Relaxed crystal structures

ZrCoAs (P63mc), relaxed in r2SCAN:
{"group": "P6_3mc", "cell": {"a": 4.04, "c": 6.598}, "sites": [["Zr", "2a", 0, 0, 0.25], ["Co", "2b", "1/3", "2/3", 0.097], ["As", "2b", "1/3", "2/3", 0.4903]]}

ZrCoAs (R3m), relaxed in r2SCAN:
{"group": "R3m", "cell": {"a": 4.065, "c": 29.923}, "sites": [["Zr", "3a", 0, 0, 0.39], ["Zr", "3a", 0, 0, 0.5002], ["Zr", "3a", 0, 0, 0.6092], ["Co", "3a", 0, 0, 0.6922], ["Co", "3a", 0, 0, 0.135], ["Co", "3a", 0, 0, 0.9124], ["As", "3a", 0, 0, -0.0011], ["As", "3a", 0, 0, 0.777], ["As", "3a", 0, 0, 0.2198]]}

ZrCoAs (R3m), relaxed in r2SCAN:
{"group": "R3m", "cell": {"a": 4.057, "c": 49.694}, "sites": [["Zr", "3a", 0, 0, 0.3681], ["Zr", "3a", 0, 0, 0.4345], ["Zr", "3a", 0, 0, 0.5007], ["Zr", "3a", 0, 0, 0.5668], ["Zr", "3a", 0, 0, 0.6325], ["Co", "3a", 0, 0, 0.6823], ["Co", "3a", 0, 0, 0.0817], ["Co", "3a", 0, 0, 0.8144], ["Co", "3a", 0, 0, 0.2139], ["Co", "3a", 0, 0, 0.9474], ["As", "3a", 0, 0, -0.0002], ["As", "3a", 0, 0, 0.7337], ["As", "3a", 0, 0, 0.1331], ["As", "3a", 0, 0, 0.8659], ["As", "3a", 0, 0, 0.2653]]}

CoScTe (P63mc), relaxed in r2SCAN:
{"group": "P6_3mc", "cell": {"a": 4.211, "c": 6.94}, "sites": [["Sc", "2a", 0, 0, 0.25], ["Co", "2b", "1/3", "2/3", 0.1173], ["Te", "2b", "1/3", "2/3", 0.4935]]}
